Relaxed structures from a DFT study of BHCl2 adsorbed on Mo(111)

They can include metastable forms and reference structures, such as a clean host or a free molecule. Learned potentials proposed many of the starting structures, and made any amorphous part.

A slab (BCl2HMo84), relaxed in rev-vdW-DF2 with the first 42 atoms held:
88
Lattice="11.7814 0 0 -5.8907 10.203 0 0 0 27.5" pbc="T T F"
Mo 9.257 0.486 6
Mo 1.683 1.943 6
Mo 5.891 3.401 6
Mo -1.683 4.859 6
Mo 2.525 6.316 6
Mo 6.732 7.774 6
Mo -0.841 9.231 6
Mo 6.732 0.972 6.909
Mo -0.841 2.429 6.909
Mo 3.366 3.887 6.909
Mo 7.574 5.344 6.909
Mo 0 6.802 6.909
Mo 4.208 8.26 6.909
Mo -3.366 9.717 6.909
Mo 0 0 7.818
Mo 4.208 1.458 7.818
Mo 8.415 2.915 7.818
Mo 0.842 4.373 7.818
Mo 5.049 5.83 7.818
Mo -2.525 7.288 7.818
Mo 1.683 8.745 7.818
Mo 9.257 0.486 8.727
Mo 1.683 1.943 8.727
Mo 5.891 3.401 8.727
Mo -1.683 4.859 8.727
Mo 2.525 6.316 8.727
Mo 6.732 7.774 8.727
Mo -0.841 9.231 8.727
Mo 6.732 0.972 9.636
Mo -0.841 2.429 9.636
Mo 3.366 3.887 9.636
Mo 7.574 5.344 9.636
Mo 0 6.802 9.636
Mo 4.208 8.26 9.636
Mo -3.366 9.717 9.636
Mo 0 0 10.545
Mo 4.208 1.458 10.545
Mo 8.415 2.915 10.545
Mo 0.842 4.373 10.545
Mo 5.049 5.83 10.545
Mo -2.525 7.288 10.545
Mo 1.683 8.745 10.545
Mo 9.251 0.48 11.459
Mo 1.688 1.944 11.46
Mo 5.885 3.401 11.468
Mo -1.683 4.863 11.462
Mo 2.526 6.317 11.471
Mo 6.732 7.77 11.469
Mo -0.841 9.231 11.475
Mo -0.848 2.419 12.309
Mo 6.733 0.972 12.405
Mo 3.358 3.889 12.403
Mo 7.57 5.332 12.4
Mo 0.003 6.79 12.404
Mo 4.211 8.259 12.405
Mo -3.373 9.711 12.4
Mo 11.769 0.013 13.255
Mo 4.205 1.455 13.301
Mo 8.424 2.907 13.258
Mo 0.823 4.354 13.289
Mo 5.044 5.831 13.302
Mo -2.531 7.288 13.299
Mo 1.677 8.743 13.302
Mo 9.252 0.485 14.248
Mo 1.672 1.938 14.232
Mo -1.696 4.847 14.231
Mo 5.907 3.389 14.284
Mo 2.504 6.303 14.288
Mo 6.709 7.798 14.285
Mo -0.849 9.221 14.293
Mo 6.755 0.996 15.039
Mo -0.852 2.421 14.98
Mo 3.332 3.884 15.03
Mo 7.578 5.315 15.023
Mo -0.004 6.759 15.036
Mo 4.219 8.289 15.035
Mo -3.408 9.726 15.028
Mo 4.203 1.454 15.739
Mo 5.035 5.826 15.739
Mo -2.542 7.283 15.737
Mo 1.673 8.731 15.742
Mo 0.002 0.024 15.84
Mo 8.429 2.923 15.84
Mo 0.82 4.359 15.827
B -0.608 2.719 17.208
H 0.178 3.621 17.621
Cl 0.039 1.113 18.118
Cl 9.493 3.144 18.117

A slab (BCl2HMo84), relaxed in rev-vdW-DF2 with the first 42 atoms held:
88
Lattice="11.7814 0 0 -5.8907 10.203 0 0 0 27.5" pbc="T T F"
Mo 9.257 0.486 6
Mo 1.683 1.943 6
Mo 5.891 3.401 6
Mo -1.683 4.859 6
Mo 2.525 6.316 6
Mo 6.732 7.774 6
Mo -0.841 9.231 6
Mo 6.732 0.972 6.909
Mo -0.841 2.429 6.909
Mo 3.366 3.887 6.909
Mo 7.574 5.344 6.909
Mo 0 6.802 6.909
Mo 4.208 8.26 6.909
Mo -3.366 9.717 6.909
Mo 0 0 7.818
Mo 4.208 1.458 7.818
Mo 8.415 2.915 7.818
Mo 0.842 4.373 7.818
Mo 5.049 5.83 7.818
Mo -2.525 7.288 7.818
Mo 1.683 8.745 7.818
Mo 9.257 0.486 8.727
Mo 1.683 1.943 8.727
Mo 5.891 3.401 8.727
Mo -1.683 4.859 8.727
Mo 2.525 6.316 8.727
Mo 6.732 7.774 8.727
Mo -0.841 9.231 8.727
Mo 6.732 0.972 9.636
Mo -0.841 2.429 9.636
Mo 3.366 3.887 9.636
Mo 7.574 5.344 9.636
Mo 0 6.802 9.636
Mo 4.208 8.26 9.636
Mo -3.366 9.717 9.636
Mo 0 0 10.545
Mo 4.208 1.458 10.545
Mo 8.415 2.915 10.545
Mo 0.842 4.373 10.545
Mo 5.049 5.83 10.545
Mo -2.525 7.288 10.545
Mo 1.683 8.745 10.545
Mo 9.252 0.484 11.461
Mo 1.69 1.942 11.458
Mo 5.889 3.401 11.469
Mo -1.688 4.863 11.461
Mo 2.528 6.319 11.47
Mo 6.734 7.769 11.469
Mo -0.842 9.234 11.474
Mo -0.837 2.424 12.311
Mo 6.733 0.975 12.404
Mo 3.358 3.885 12.403
Mo 7.57 5.331 12.403
Mo 0 6.793 12.4
Mo 4.212 8.258 12.401
Mo -3.374 9.711 12.405
Mo -0.007 0.013 13.255
Mo 4.204 1.456 13.302
Mo 8.43 2.91 13.29
Mo 0.826 4.356 13.257
Mo 5.044 5.828 13.301
Mo -2.531 7.29 13.301
Mo 1.675 8.744 13.298
Mo 9.255 0.483 14.233
Mo 1.671 1.942 14.247
Mo -1.688 4.852 14.233
Mo 5.898 3.394 14.288
Mo 2.499 6.287 14.281
Mo 6.719 7.793 14.287
Mo -0.847 9.234 14.294
Mo 6.756 0.992 15.039
Mo -0.848 2.42 14.983
Mo 3.32 3.886 15.032
Mo 7.58 5.317 15.031
Mo -0.002 6.762 15.025
Mo 4.211 8.279 15.021
Mo -3.414 9.727 15.037
Mo 4.207 1.458 15.741
Mo 5.04 5.822 15.737
Mo -2.538 7.287 15.738
Mo 1.673 8.733 15.736
Mo 11.747 0.006 15.837
Mo 8.419 2.908 15.831
Mo 0.802 4.37 15.835
B -1.241 2.475 17.211
H 9.366 2.7 17.629
Cl 11.021 0.811 18.118
Cl -0.172 3.841 18.11

A slab (BCl2HMo84), relaxed in rev-vdW-DF2 with the first 42 atoms held:
88
Lattice="11.7814 0 0 -5.8907 10.203 0 0 0 27.5" pbc="T T F"
Mo 9.257 0.486 6
Mo 1.683 1.943 6
Mo 5.891 3.401 6
Mo -1.683 4.859 6
Mo 2.525 6.316 6
Mo 6.732 7.774 6
Mo -0.841 9.231 6
Mo 6.732 0.972 6.909
Mo -0.841 2.429 6.909
Mo 3.366 3.887 6.909
Mo 7.574 5.344 6.909
Mo 0 6.802 6.909
Mo 4.208 8.26 6.909
Mo -3.366 9.717 6.909
Mo 0 0 7.818
Mo 4.208 1.458 7.818
Mo 8.415 2.915 7.818
Mo 0.842 4.373 7.818
Mo 5.049 5.83 7.818
Mo -2.525 7.288 7.818
Mo 1.683 8.745 7.818
Mo 9.257 0.486 8.727
Mo 1.683 1.943 8.727
Mo 5.891 3.401 8.727
Mo -1.683 4.859 8.727
Mo 2.525 6.316 8.727
Mo 6.732 7.774 8.727
Mo -0.841 9.231 8.727
Mo 6.732 0.972 9.636
Mo -0.841 2.429 9.636
Mo 3.366 3.887 9.636
Mo 7.574 5.344 9.636
Mo 0 6.802 9.636
Mo 4.208 8.26 9.636
Mo -3.366 9.717 9.636
Mo 0 0 10.545
Mo 4.208 1.458 10.545
Mo 8.415 2.915 10.545
Mo 0.842 4.373 10.545
Mo 5.049 5.83 10.545
Mo -2.525 7.288 10.545
Mo 1.683 8.745 10.545
Mo 9.254 0.487 11.464
Mo 1.685 1.946 11.464
Mo 5.891 3.402 11.466
Mo -1.683 4.859 11.466
Mo 2.525 6.317 11.466
Mo 6.734 7.772 11.466
Mo -0.842 9.232 11.466
Mo 6.729 0.968 12.401
Mo -0.843 2.423 12.399
Mo 3.364 3.883 12.402
Mo 7.572 5.34 12.403
Mo -0.001 6.797 12.403
Mo 4.208 8.258 12.402
Mo -3.372 9.713 12.404
Mo 11.775 0 13.263
Mo 4.202 1.455 13.288
Mo 8.412 2.915 13.288
Mo 0.835 4.37 13.287
Mo 5.042 5.831 13.288
Mo -2.529 7.289 13.287
Mo 1.68 8.745 13.288
Mo 9.255 0.485 14.288
Mo 1.673 1.939 14.291
Mo 5.883 3.399 14.302
Mo -1.691 4.858 14.305
Mo 2.517 6.314 14.302
Mo 6.723 7.776 14.29
Mo -0.849 9.231 14.301
Mo 6.732 0.968 15.022
Mo -0.845 2.413 15.024
Mo 3.355 3.878 15.022
Mo 7.565 5.348 15.023
Mo -0.005 6.799 15.023
Mo 4.206 8.266 15.026
Mo -3.383 9.716 15.024
Mo 4.198 1.451 15.738
Mo 8.405 2.915 15.738
Mo 0.83 4.368 15.739
Mo 5.036 5.824 15.737
Mo -2.53 7.287 15.737
Mo 1.675 8.741 15.739
Mo 11.752 0.012 15.78
Cl -5.354 9.599 18.396
Cl 9.557 0.515 18.976
B 5.151 10.036 19.544
H 5.36 9.835 20.698
